Relaxed structures from a DFT study of Si on O's site in HfZrO4 (P-1)

They can include metastable forms and reference structures, such as a clean host or a free molecule. Learned potentials proposed many of the starting structures, and made any amorphous part.

A periodic cell (Hf24O95SiZr24, charge +1, atomic moments summing to 0.6 μB), relaxed in r2SCAN:
144
Lattice="4.2063 -10.4216 -5.2528 -4.2767 -10.3946 5.2606 -6.9153 -0.0147 -10.4522" pbc="T T T"
Zr -3.617 -10.633 -14.259
O -2.403 -9.057 -12.993
O -4.19 -11.31 -12.319
O -4.326 -6.133 -12.272
Zr -0.855 -10.209 -11.892
Hf -3.125 -7.623 -11.569
Hf -3.231 -12.872 -11.468
O -4.826 -8.725 -11.267
O -4.93 -13.878 -11.243
O -6.767 -16.907 -10.559
O -6.698 -11.713 -10.566
O -1.62 -11.733 -10.628
O -6.695 -6.537 -10.57
O -2.04 -9.146 -10.341
O -3.885 -6.98 -9.66
O -3.931 -12.185 -9.614
Hf -5.745 -18.403 -9.443
Hf -5.612 -8.035 -9.37
Hf -0.479 -8.025 -9.38
Hf -5.663 -2.979 -9.426
Hf -5.674 -13.247 -9.338
Zr -2.697 -5.455 -8.952
Zr -7.9 -15.854 -8.928
Zr -2.75 -15.873 -8.937
Zr -7.857 -10.637 -8.92
Zr -2.727 -10.642 -8.939
Zr -7.866 -5.468 -8.918
O -4.492 -14.791 -8.686
O -4.455 -9.558 -8.655
O 0.66 -9.566 -8.721
O -4.455 -4.393 -8.68
O -5.926 -1.175 -8.232
O -6.304 -16.965 -7.965
O -1.148 -11.788 -7.993
O -1.119 -6.586 -7.975
O -6.27 -11.777 -7.929
O -6.259 -6.562 -7.949
O -6.784 -14.259 -7.715
O -1.645 -14.28 -7.747
O -6.758 -9.057 -7.704
O -1.63 -9.069 -7.739
O -6.732 -3.745 -7.732
O 1.67 -11.296 -7.066
O -3.438 -16.471 -7.003
O -8.57 -11.305 -6.986
O -3.433 -11.283 -7.013
O -3.425 -6.084 -7.017
O -8.503 -5.992 -6.939
Zr -0.054 -10.205 -6.776
Zr -5.19 -15.409 -6.747
Zr -5.16 -10.187 -6.735
Zr -5.152 -4.995 -6.739
Hf -2.261 -17.985 -6.304
Hf -7.389 -12.814 -6.313
Hf -2.273 -12.817 -6.328
Hf -7.399 -7.605 -6.296
Hf -2.243 -7.604 -6.327
O -3.997 -19.042 -6.075
O -4.006 -13.877 -6.053
O 1.106 -8.66 -6.089
O -9.214 -8.479 -6.147
O -3.97 -3.458 -6.058
O -9.11 -13.924 -6.005
O -3.965 -8.661 -6.039
O -0.705 -11.7 -5.362
O -0.684 -6.483 -5.353
O -5.845 -16.898 -5.337
O -0.702 -16.9 -5.339
O -5.832 -11.701 -5.306
O -5.825 -6.479 -5.319
O -6.329 -14.336 -5.098
O -1.195 -14.345 -5.126
O -6.258 -9.105 -5.098
O -1.177 -9.141 -5.115
O -6.291 -3.949 -5.101
O -1.142 -3.925 -5.127
O 2.091 -12.154 -4.458
O 2.099 -6.941 -4.463
O -3.026 -17.367 -4.411
O -3.01 -12.173 -4.418
O -8.246 -12.131 -4.391
O -2.984 -6.949 -4.421
O -2.99 -1.76 -4.425
O -8.117 -7.086 -4.314
Hf 0.386 -13.232 -4.157
Hf 0.4 -8.029 -4.164
Hf -4.724 -13.261 -4.133
Si -9.13 -10.614 -4.103
Hf -4.682 -7.989 -4.138
Hf -4.704 -2.832 -4.139
Zr -1.837 -15.836 -3.711
Zr -1.821 -10.646 -3.717
Zr -1.799 -5.423 -3.711
Zr -6.655 -10.562 -3.613
O 1.59 -9.537 -3.452
O -3.582 -14.762 -3.437
O 1.549 -14.749 -3.434
O -3.569 -9.563 -3.432
O -3.54 -4.342 -3.438
O -0.253 -16.969 -2.725
O -5.257 -11.854 -2.654
O -0.216 -11.774 -2.737
O -5.353 -6.556 -2.713
O -0.224 -6.575 -2.74
O -0.789 -19.462 -2.525
O -5.9 -14.286 -2.485
O -0.754 -14.259 -2.503
O -0.701 -9.069 -2.493
O -5.802 -9.021 -2.457
O -0.716 -3.864 -2.517
O -2.575 -16.466 -1.8
O -2.502 -11.268 -1.773
O -2.522 -6.089 -1.785
O -7.563 -11.206 -1.738
Zr -4.296 -15.383 -1.501
Zr 0.816 -15.402 -1.524
Zr -4.22 -10.194 -1.461
Zr 0.89 -10.206 -1.534
Zr -4.263 -4.991 -1.51
Zr 0.86 -5.025 -1.547
Hf -1.435 -18.011 -1.121
Hf -6.493 -12.808 -1.053
Hf -1.367 -12.805 -1.08
Hf -1.346 -7.607 -1.084
Hf -1.39 -2.401 -1.139
O -3.102 -13.857 -0.801
O -3.058 -8.671 -0.774
O -3.09 -3.476 -0.8
O 0.142 -1.389 -0.182
O -4.93 -11.679 -0.075
O -0.475 -19.48 0.063
O -0.306 -14.345 0.118
O -5.393 -9.121 0.131
O -0.247 -9.15 0.11
O -0.287 -4.005 0.09
O -2.109 -12.158 0.827
O -2.1 -6.963 0.847
Hf -3.847 -13.206 1.109
Hf -3.834 -8.036 1.133
Zr -6.063 -10.619 1.538
O -2.692 -14.732 1.818
O -2.668 -9.554 1.815
O -4.498 -11.758 2.51
Zr -3.378 -10.179 3.788

A periodic cell (Hf24O95SiZr24, charge +3, atomic moments summing to 0.6 μB), relaxed in r2SCAN:
144
Lattice="4.2063 -10.4216 -5.2528 -4.2767 -10.3946 5.2606 -6.9153 -0.0147 -10.4522" pbc="T T T"
Zr -3.718 -10.594 -14.204
O -2.3 -9.076 -13.021
O -4.199 -11.286 -12.293
O -4.318 -6.124 -12.277
Zr -0.875 -10.217 -11.853
Hf -3.115 -7.609 -11.568
Hf -3.23 -12.876 -11.456
O -4.811 -8.716 -11.275
O -4.922 -13.873 -11.249
O -6.75 -16.912 -10.562
O -6.696 -11.7 -10.558
O -1.613 -11.72 -10.614
O -6.691 -6.509 -10.568
O -6.538 -1.29 -10.541
O -2.03 -9.143 -10.339
O -3.868 -6.959 -9.674
O -3.921 -12.187 -9.612
Hf -5.726 -18.365 -9.468
Hf -5.594 -8.015 -9.375
Hf -0.466 -8.015 -9.376
Hf -5.644 -3.047 -9.395
Hf -5.663 -13.248 -9.344
Zr -2.66 -5.452 -8.951
Zr -2.738 -15.869 -8.925
Zr -7.896 -15.845 -8.933
Zr -7.838 -10.626 -8.928
Zr -2.726 -10.634 -8.924
Zr -7.868 -5.468 -8.911
O -4.487 -14.795 -8.69
O 0.669 -9.559 -8.714
O -4.448 -9.546 -8.653
O -4.405 -4.373 -8.655
O -5.952 -1.187 -8.19
O -6.303 -16.966 -7.974
O -1.14 -11.782 -7.981
O -1.102 -6.576 -7.973
O -6.265 -11.776 -7.929
O -6.242 -6.548 -7.948
O -6.779 -14.252 -7.725
O -1.639 -14.281 -7.741
O -1.622 -9.063 -7.736
O -6.746 -9.044 -7.713
O -6.715 -3.765 -7.719
O 1.705 -11.28 -7.053
O -3.439 -16.478 -7.006
O -8.562 -11.261 -6.984
O -3.433 -11.279 -7.009
O -3.409 -6.084 -7.021
O -8.51 -6.008 -6.951
Zr -5.178 -15.406 -6.751
Zr -0.045 -10.2 -6.771
Zr -5.157 -10.182 -6.741
Zr -5.132 -5.003 -6.717
Hf -2.259 -17.988 -6.31
Hf -7.376 -12.811 -6.347
Hf -2.259 -12.808 -6.326
Hf -7.376 -7.597 -6.309
Hf -2.244 -7.602 -6.324
O -3.988 -19.067 -6.078
O 1.122 -8.661 -6.077
O -9.184 -8.509 -6.144
O -9.087 -13.918 -5.98
O -3.991 -13.876 -6.049
O -3.979 -8.655 -6.035
O -3.958 -3.458 -6.042
O -0.684 -11.69 -5.354
O -0.683 -6.475 -5.353
O -5.829 -16.896 -5.34
O -0.7 -16.885 -5.343
O -5.846 -11.71 -5.294
O -5.822 -6.483 -5.315
O -6.325 -14.324 -5.107
O -1.156 -14.329 -5.127
O -6.293 -9.141 -5.093
O -1.173 -9.132 -5.117
O -6.284 -3.941 -5.094
O -1.139 -3.912 -5.123
O 2.167 -12.151 -4.469
O 2.108 -6.942 -4.464
O -3.016 -17.365 -4.42
O -2.999 -12.165 -4.418
O -8.247 -12.016 -4.424
O -2.986 -6.944 -4.415
O -3.001 -1.73 -4.439
O -8.103 -7.098 -4.313
Hf 0.396 -13.218 -4.16
Si -9.361 -10.783 -4.185
Hf 0.377 -7.993 -4.171
Hf -4.701 -13.261 -4.146
Hf -4.685 -7.994 -4.137
Hf -4.704 -2.828 -4.128
Zr -1.832 -15.824 -3.715
Zr -1.812 -10.634 -3.715
Zr -1.804 -5.409 -3.714
Zr -6.665 -10.605 -3.616
O -3.572 -14.759 -3.436
O 1.567 -14.724 -3.438
O -3.569 -9.556 -3.428
O 1.567 -9.505 -3.437
O -3.536 -4.328 -3.434
O -0.249 -16.949 -2.729
O -5.279 -11.799 -2.68
O -0.191 -11.754 -2.738
O -5.345 -6.569 -2.702
O -0.22 -6.551 -2.741
O -0.787 -19.43 -2.547
O -5.876 -14.254 -2.485
O -0.744 -14.24 -2.515
O -5.841 -9.06 -2.48
O -0.709 -9.048 -2.492
O -0.704 -3.837 -2.51
O -2.565 -16.459 -1.798
O -2.494 -11.26 -1.771
O -7.616 -11.234 -1.801
O -2.511 -6.062 -1.786
Zr 0.872 -5.016 -1.556
Zr -4.287 -15.371 -1.497
Zr 0.816 -15.393 -1.538
Zr -4.202 -10.177 -1.459
Zr 0.857 -10.184 -1.502
Zr -4.246 -4.974 -1.509
Hf -1.443 -17.997 -1.113
Hf -1.362 -12.8 -1.079
Hf -1.344 -7.583 -1.091
Hf -1.352 -2.385 -1.123
Hf -6.495 -12.807 -1.041
O -3.095 -13.849 -0.795
O -3.065 -8.636 -0.798
O -3.049 -3.439 -0.817
O -4.93 -11.67 -0.075
O -0.419 -19.505 0.066
O -0.299 -14.344 0.109
O -5.39 -9.112 0.116
O -0.24 -9.128 0.109
O -0.269 -3.962 0.098
O -2.102 -12.145 0.833
O -2.102 -6.945 0.833
Hf -3.837 -13.194 1.109
Hf -3.846 -7.991 1.097
Zr -6.069 -10.607 1.532
O -2.682 -14.719 1.821
O -2.668 -9.529 1.766
O -4.478 -11.735 2.539
Zr -3.39 -10.111 3.659

A periodic cell (Hf24O95SiZr24, charge +6), relaxed in r2SCAN:
144
Lattice="4.2063 -10.4216 -5.2528 -4.2767 -10.3946 5.2606 -6.9153 -0.0147 -10.4522" pbc="T T T"
Zr -3.693 -10.694 -14.16
O -2.527 -9.095 -12.98
O -4.331 -11.296 -12.24
O -4.285 -6.028 -12.212
Zr -0.944 -10.248 -11.982
Hf -3.181 -12.814 -11.54
Hf -3.164 -7.592 -11.52
O -4.894 -13.878 -11.266
O -4.872 -8.667 -11.267
O -1.573 -11.692 -10.591
O -6.706 -1.241 -10.576
O -6.725 -16.937 -10.532
O -6.712 -11.698 -10.521
O -6.684 -6.46 -10.545
O -2.054 -9.148 -10.377
O -3.887 -12.203 -9.614
O -3.887 -6.937 -9.641
Hf -5.623 -13.239 -9.379
Hf -5.581 -8.025 -9.401
Hf -0.511 -8.021 -9.397
Hf -5.636 -2.764 -9.375
Hf -5.978 -18.473 -9.308
Zr -7.856 -10.571 -8.95
Zr -7.905 -15.81 -8.904
Zr -2.691 -10.645 -8.943
Zr -7.837 -5.382 -8.935
Zr -2.683 -5.426 -8.922
Zr -2.614 -15.691 -8.829
O -4.472 -14.871 -8.75
O -4.442 -9.573 -8.654
O 0.626 -9.537 -8.689
O -4.371 -4.181 -8.626
O -6.215 -1.34 -7.957
O -6.323 -17.004 -7.941
O -6.368 -11.763 -7.891
O -1.129 -11.792 -7.948
O -1.153 -6.589 -7.948
O -6.214 -6.525 -7.941
O -6.731 -9.029 -7.806
O -6.699 -14.269 -7.707
O -1.633 -14.277 -7.721
O -1.679 -9.068 -7.717
O -6.736 -3.827 -7.734
O -3.555 -16.699 -7.244
O -3.436 -11.309 -7
O 1.714 -11.244 -7.034
O -3.491 -6.106 -7.016
O -8.556 -6.122 -6.921
Zr -5.165 -15.452 -6.764
Zr -5.129 -10.262 -6.782
Zr -5.12 -4.899 -6.782
O -8.524 -10.943 -6.719
Zr -0.057 -10.184 -6.741
Hf -7.299 -7.572 -6.524
Hf -2.297 -18.022 -6.291
Hf -7.288 -12.863 -6.278
Hf -2.232 -12.802 -6.279
Hf -2.288 -7.607 -6.318
O -3.994 -19.162 -6.065
O -3.931 -13.981 -6.039
O -9.074 -13.74 -5.979
O -4.202 -8.621 -5.959
O 1.107 -8.645 -6.042
O -3.912 -3.481 -6
O -9.085 -8.687 -5.873
O -5.848 -16.879 -5.325
O -0.717 -16.892 -5.31
O -0.68 -11.682 -5.323
O -0.738 -6.49 -5.34
O -5.727 -11.767 -5.24
Si -8.315 -10.097 -5.245
O -6.743 -9.454 -5.245
O -6.324 -14.32 -5.106
O -1.165 -14.339 -5.106
O -1.223 -9.126 -5.114
O -6.178 -6.666 -5.117
O -6.224 -3.942 -5.125
O -1.127 -3.925 -5.097
O -3.084 -17.317 -4.485
O -8.183 -11.696 -4.516
O -2.982 -12.185 -4.395
O 2.117 -12.199 -4.411
O -3.013 -6.938 -4.373
O 2.129 -6.944 -4.417
O -2.99 -1.738 -4.428
Hf -4.653 -13.305 -4.138
Hf 0.372 -13.229 -4.113
Hf 0.374 -8.012 -4.137
Hf -4.673 -2.803 -4.125
Hf -4.638 -7.955 -4.043
Zr -1.835 -15.829 -3.705
Zr -1.811 -10.627 -3.693
Zr -1.782 -5.391 -3.671
O -8.72 -9.503 -3.642
O -3.561 -14.784 -3.392
O 1.556 -14.757 -3.418
Zr -6.584 -10.739 -3.407
O -3.601 -9.58 -3.399
O 1.551 -9.539 -3.442
O -3.536 -4.323 -3.397
O -0.268 -16.947 -2.703
O -0.233 -11.765 -2.708
O -0.193 -6.523 -2.713
O -5.187 -11.877 -2.585
O -5.309 -6.536 -2.635
O -0.878 -19.399 -2.54
O -5.872 -14.288 -2.469
O -0.752 -14.253 -2.479
O -5.856 -9.055 -2.499
O -0.736 -9.024 -2.505
O -0.699 -3.811 -2.487
O -2.59 -16.475 -1.793
O -7.643 -11.346 -1.806
O -2.465 -11.231 -1.701
O -2.484 -6.047 -1.748
Zr -4.3 -15.395 -1.478
Zr 0.817 -15.39 -1.509
Zr 0.833 -10.193 -1.522
Zr -4.203 -4.99 -1.457
Zr 0.898 -4.943 -1.502
Zr -4.148 -10.169 -1.392
Hf -1.484 -17.953 -1.079
Hf -1.311 -7.561 -1.072
Hf -1.392 -2.384 -1.079
Hf -6.444 -12.864 -0.991
Hf -1.358 -12.81 -1.047
O -3.095 -13.85 -0.759
O -3.054 -8.599 -0.774
O -3.065 -3.443 -0.772
O -4.93 -11.66 -0.042
O -0.407 -19.537 0.089
O -0.287 -14.34 0.131
O -5.391 -9.101 0.122
O -0.278 -9.129 0.102
O -0.208 -3.878 0.13
O -2.108 -12.12 0.93
O -2.071 -6.932 0.868
Hf -3.833 -13.194 1.119
Hf -3.833 -7.935 1.101
Zr -6.15 -10.578 1.499
O -2.714 -9.504 1.849
O -2.673 -14.7 1.853
O -4.51 -11.711 2.519
Zr -3.695 -10.187 3.583

A periodic cell (Hf24O95SiZr24, charge +5, atomic moments summing to 0.5 μB), relaxed in r2SCAN:
144
Lattice="4.2063 -10.4216 -5.2528 -4.2767 -10.3946 5.2606 -6.9153 -0.0147 -10.4522" pbc="T T T"
Zr -3.676 -10.693 -14.191
O -2.495 -9.104 -13.004
O -4.329 -11.314 -12.261
O -4.305 -6.079 -12.236
Zr -0.97 -10.285 -12.006
Hf -3.201 -12.85 -11.563
Hf -3.174 -7.634 -11.544
O -4.917 -13.905 -11.283
O -4.887 -8.7 -11.277
O -6.751 -16.957 -10.555
O -1.6 -11.737 -10.611
O -6.707 -6.499 -10.564
O -6.717 -1.277 -10.596
O -6.729 -11.726 -10.54
O -2.073 -9.191 -10.39
O -3.907 -6.977 -9.655
O -3.911 -12.229 -9.637
Hf -5.644 -13.27 -9.388
Hf -5.612 -8.053 -9.397
Hf -0.527 -8.061 -9.411
Hf -5.648 -2.821 -9.382
Hf -5.872 -18.437 -9.342
Zr -2.716 -10.684 -8.959
Zr -7.872 -10.599 -8.956
Zr -7.916 -15.851 -8.921
Zr -2.708 -15.822 -8.91
Zr -2.707 -5.47 -8.933
Zr -7.855 -5.434 -8.948
O -4.501 -14.874 -8.738
O -4.471 -9.607 -8.671
O 0.597 -9.6 -8.719
O -4.393 -4.239 -8.641
O -1.155 -11.837 -7.969
O -6.251 -6.56 -7.956
O -1.161 -6.632 -7.963
O -6.23 -1.377 -7.979
O -6.323 -17.009 -7.949
O -6.374 -11.796 -7.909
O -1.675 -14.336 -7.755
O -6.763 -9.047 -7.785
O -6.741 -14.295 -7.725
O -1.692 -9.108 -7.735
O -6.752 -3.865 -7.743
O -3.513 -16.621 -7.125
O -3.454 -11.342 -7.019
O 1.697 -11.283 -7.048
O -3.494 -6.153 -7.032
O -8.585 -6.148 -6.97
Zr -5.186 -15.467 -6.762
Zr -5.155 -10.292 -6.794
Zr -0.074 -10.228 -6.76
Zr -5.161 -4.982 -6.77
O -8.532 -11.026 -6.747
Hf -7.352 -7.584 -6.457
Hf -2.315 -18.06 -6.307
Hf -7.308 -12.904 -6.295
Hf -2.257 -12.852 -6.314
Hf -2.293 -7.648 -6.336
O -4.024 -19.176 -6.106
O -3.973 -13.971 -6.05
O 1.093 -8.686 -6.062
O -9.09 -13.796 -5.992
O -4.179 -8.686 -5.973
O -3.945 -3.542 -6.006
O -9.118 -8.798 -5.938
O -0.747 -6.528 -5.358
O -5.865 -16.921 -5.333
O -0.737 -16.934 -5.343
O -5.742 -11.801 -5.251
O -0.698 -11.724 -5.348
Si -8.335 -10.17 -5.275
O -6.764 -9.5 -5.25
O -6.005 -6.632 -5.25
O -6.342 -14.356 -5.112
O -1.189 -14.38 -5.129
O -1.228 -9.17 -5.127
O -6.276 -3.986 -5.13
O -1.143 -3.967 -5.107
O -3.075 -17.403 -4.458
O -8.19 -11.774 -4.54
O -2.987 -12.229 -4.402
O 2.103 -12.212 -4.43
O -3.007 -6.99 -4.385
O 2.098 -6.968 -4.437
O -3.021 -1.794 -4.432
Hf 0.363 -8.048 -4.153
Hf -4.669 -13.331 -4.146
Hf 0.363 -13.262 -4.138
Hf -4.635 -7.999 -4.073
Hf -4.724 -2.867 -4.135
Zr -1.851 -15.878 -3.721
Zr -1.822 -10.671 -3.709
O -8.738 -9.606 -3.675
Zr -1.795 -5.432 -3.682
O 1.548 -9.564 -3.457
O -3.588 -14.841 -3.425
O 1.543 -14.782 -3.435
Zr -6.614 -10.779 -3.418
O -3.606 -9.621 -3.411
O -3.553 -4.367 -3.413
O -0.276 -16.988 -2.722
O -0.242 -11.798 -2.726
O -5.355 -6.598 -2.688
O -0.214 -6.562 -2.727
O -0.898 -19.432 -2.561
O -5.212 -11.916 -2.596
O -5.895 -14.327 -2.476
O -0.771 -14.285 -2.501
O -5.866 -9.104 -2.509
O -0.746 -9.062 -2.516
O -0.715 -3.855 -2.496
O -2.592 -16.499 -1.794
O -7.668 -11.39 -1.812
O -2.524 -6.095 -1.776
O -2.483 -11.274 -1.721
Zr -4.311 -15.433 -1.493
Zr 0.798 -15.417 -1.528
Zr 0.829 -10.223 -1.536
Zr -4.254 -5.022 -1.492
Zr 0.882 -4.984 -1.516
Zr -4.171 -10.216 -1.411
Hf -1.489 -17.995 -1.083
Hf -1.37 -12.843 -1.063
Hf -1.339 -7.595 -1.09
Hf -1.407 -2.423 -1.087
Hf -6.483 -12.915 -0.996
O -3.113 -13.881 -0.78
O -3.073 -8.648 -0.792
O -3.084 -3.489 -0.792
O -4.959 -11.707 -0.057
O -0.384 -19.55 0.067
O -0.307 -14.37 0.116
O -5.411 -9.151 0.106
O -0.293 -9.159 0.096
O -0.228 -3.918 0.117
O -2.103 -6.964 0.837
O -2.126 -12.154 0.913
Hf -3.848 -13.232 1.105
Hf -3.856 -7.981 1.08
Zr -6.173 -10.637 1.483
O -2.689 -14.736 1.838
O -2.737 -9.546 1.828
O -4.53 -11.757 2.501
Zr -3.716 -10.21 3.575

A periodic cell (Hf24O95SiZr24, charge -2), relaxed in r2SCAN:
144
Lattice="4.2063 -10.4216 -5.2528 -4.2767 -10.3946 5.2606 -6.9153 -0.0147 -10.4522" pbc="T T T"
Zr -3.616 -10.675 -14.187
O -2.533 -9.056 -13.052
O -4.313 -11.318 -12.268
O -4.355 -6.088 -12.249
Zr -0.821 -10.087 -12.089
Hf -3.147 -7.592 -11.562
Hf -3.112 -12.791 -11.545
O -4.843 -8.692 -11.265
O -4.825 -13.898 -11.225
O -6.715 -11.692 -10.56
O -1.574 -11.707 -10.582
O -6.694 -6.509 -10.59
O -6.699 -1.307 -10.575
O -2.025 -9.116 -10.401
O -4.429 -16.667 -10.094
O -3.914 -12.105 -9.68
O -3.885 -6.946 -9.675
Hf -5.945 -18.276 -9.433
Hf -5.578 -2.818 -9.354
Hf -5.608 -13.216 -9.337
Hf -0.468 -8.055 -9.347
Hf -5.609 -8.024 -9.341
Zr -2.675 -10.644 -8.977
Zr -7.79 -5.487 -8.961
Zr -2.87 -15.956 -8.934
Zr -7.939 -15.784 -8.927
Zr -7.853 -10.617 -8.923
Zr -2.701 -5.446 -8.933
O -4.413 -9.52 -8.667
O -4.391 -4.295 -8.631
O -4.415 -14.595 -8.516
O 0.735 -9.495 -8.537
O -6.38 -16.877 -7.951
O -1.11 -11.775 -7.975
O -6.267 -11.739 -7.953
O -1.122 -6.572 -7.956
O -6.147 -6.497 -8.02
O -6.193 -1.326 -7.974
O -1.624 -14.268 -7.726
O -6.795 -14.222 -7.69
O -1.616 -9.073 -7.742
O -6.76 -9.02 -7.691
O -6.715 -3.835 -7.708
O -8.553 -6.299 -7.231
O -3.406 -11.322 -7.053
O -8.588 -11.284 -7.017
O 1.681 -11.336 -7.034
O -3.433 -6.104 -7.023
O -3.444 -16.41 -6.937
Zr -5.126 -10.202 -6.773
Zr -5.196 -15.359 -6.704
Zr -0.046 -10.22 -6.728
Zr -5.189 -5.031 -6.727
Hf -2.337 -18.083 -6.365
Hf -7.403 -12.774 -6.304
Hf -2.25 -12.826 -6.32
Hf -2.25 -7.605 -6.314
Hf -7.514 -7.691 -6.1
O -9.102 -13.877 -5.981
O -3.956 -13.896 -5.969
O -9.278 -8.659 -6.01
O -3.92 -8.688 -6.037
O 1.128 -8.7 -6.005
O -3.948 -3.519 -6.008
O -3.827 -19.341 -5.724
O -5.766 -11.782 -5.365
O -5.832 -16.915 -5.337
O -0.677 -11.74 -5.34
O -5.903 -6.565 -5.313
O -0.683 -6.495 -5.339
O -6.126 -9.286 -5.16
O -6.307 -14.353 -5.075
O -1.165 -14.371 -5.096
O -1.162 -9.159 -5.113
O -6.278 -3.974 -5.085
O -1.136 -3.932 -5.115
O -3.019 -1.717 -4.45
O -3.06 -17.338 -4.435
O -2.997 -12.166 -4.422
O 2.112 -12.187 -4.429
O -8.165 -12.074 -4.432
O -3.015 -6.94 -4.432
O 2.087 -6.946 -4.416
Hf -4.692 -13.271 -4.117
Hf 0.418 -13.303 -4.107
Hf -4.708 -8.058 -4.107
Hf 0.402 -8.042 -4.129
Hf -4.732 -2.849 -4.133
Zr -1.818 -15.88 -3.717
Zr -6.78 -10.767 -3.689
Zr -1.785 -10.677 -3.707
Zr -1.817 -5.436 -3.709
O -3.536 -14.739 -3.379
O 1.634 -14.749 -3.378
O -3.449 -9.55 -3.434
O 1.573 -9.559 -3.434
O -3.51 -4.303 -3.408
Si -7.954 -8.465 -3.295
O -0.27 -17.007 -2.759
O -5.27 -11.834 -2.672
O -0.183 -11.816 -2.721
O -5.316 -6.553 -2.728
O -0.228 -6.56 -2.735
O -0.789 -19.485 -2.503
O -5.876 -14.282 -2.461
O -0.683 -14.325 -2.451
O -0.7 -9.076 -2.489
O -0.724 -3.85 -2.494
O -5.601 -9.141 -2.417
O -7.695 -11.359 -1.867
O -2.622 -16.542 -1.823
O -2.476 -11.355 -1.802
O -2.545 -6.114 -1.832
Zr 1.023 -15.477 -1.451
Zr -4.295 -15.39 -1.489
Zr -4.171 -10.23 -1.453
Zr 0.877 -10.196 -1.509
Zr -4.295 -5.022 -1.523
Zr 0.862 -4.963 -1.505
Hf -1.47 -18.024 -1.131
Hf -1.312 -12.853 -1.074
Hf -1.349 -7.589 -1.106
Hf -1.37 -2.414 -1.073
Hf -6.531 -12.816 -1.047
O -3.054 -13.918 -0.757
O -3.007 -8.716 -0.777
O -3.04 -3.534 -0.753
O -0.032 -16.836 -0.189
O -4.949 -11.711 -0.082
O -4.926 -6.514 -0.12
O -0.435 -19.566 0.086
O -0.246 -9.12 0.129
O -0.222 -3.92 0.118
O -0.236 -14.308 0.174
O -5.342 -9.151 0.167
O -2.132 -6.9 0.717
O -2.134 -12.128 0.812
Hf -3.862 -13.192 1.099
Hf -3.827 -8.011 1.091
Zr -6.092 -10.614 1.544
O -2.664 -9.517 1.82
O -2.704 -14.684 1.853
O -4.506 -11.754 2.512
Zr -3.442 -10.196 3.718

A periodic cell (Hf12O47SiZr12), relaxed in r2SCAN:
72
Lattice="-6.0065 5.1987 -5.2178 -6.0416 -5.2094 -5.2139 -3.3502 0.0228 10.493" pbc="T T T"
O -8.497 -0.745 -7.054
Zr -10.283 0.204 -6.691
Hf -7.406 -2.384 -6.341
Hf -7.4 2.794 -6.313
O -9.133 1.764 -6.059
O -10.916 -1.247 -5.299
O -6.452 -3.831 -5.149
O -6.275 1.255 -5.099
O -11.4 1.293 -5.047
O -8.141 -1.685 -4.425
O -8.13 3.478 -4.398
Hf -9.825 -2.796 -4.098
Hf -4.886 -2.655 -4.094
Hf -9.833 2.43 -4.103
Zr -6.971 -0.162 -3.682
Zr -12.035 -0.209 -3.627
O -8.687 0.908 -3.397
O -10.45 -1.332 -2.671
O -5.399 -1.276 -2.653
O -5.245 3.874 -2.723
O -5.802 -3.778 -2.455
O -5.838 1.401 -2.475
O -10.98 1.379 -2.401
O -12.81 -0.991 -1.801
O -7.674 -0.866 -1.758
O -7.57 4.356 -1.817
O -2.509 -0.826 -1.749
Zr -4.251 0.24 -1.485
Zr -9.364 0.251 -1.466
Zr -14.559 0.133 -1.431
Hf -6.442 2.848 -1.071
Hf -6.485 -2.352 -1.014
O -3.124 1.839 -0.856
O -8.138 1.768 -0.778
O -8.151 -3.488 -0.734
O -9.962 -1.275 -0.054
O -4.907 -1.251 -0.066
O -10.392 1.324 0.18
O -5.371 1.302 0.166
Si -13.11 0.376 0.666
O -7.203 3.531 0.8
O -7.216 -1.72 0.874
O -12.193 -1.99 1.017
Hf -8.87 2.436 1.135
Hf -8.921 -2.87 1.16
Zr -0.819 -0.19 1.468
Zr -10.888 -0.216 1.573
Zr -6.021 -0.199 1.575
O -2.598 0.917 1.801
O -7.735 -4.288 1.934
O -7.75 0.888 1.858
O -4.434 -1.336 2.543
O -9.591 3.842 2.537
O -9.455 -1.448 2.628
O -10.142 -3.864 2.752
O -10.029 1.355 2.789
O -4.909 1.376 2.777
O -6.722 -0.858 3.529
Zr -3.306 0.234 3.714
Zr -8.454 0.248 3.801
Hf -5.542 -2.35 4.232
Hf -5.542 2.811 4.225
O -7.274 1.751 4.479
O -7.269 -3.451 4.609
O -9.242 3.817 5.141
O -4.006 -1.262 5.153
O -9.174 -1.227 5.187
O -4.428 1.253 5.356
O -6.343 -1.78 6.172
Hf -8.004 2.389 6.374
Zr -5.162 -0.197 6.788
O -6.961 0.777 7.04
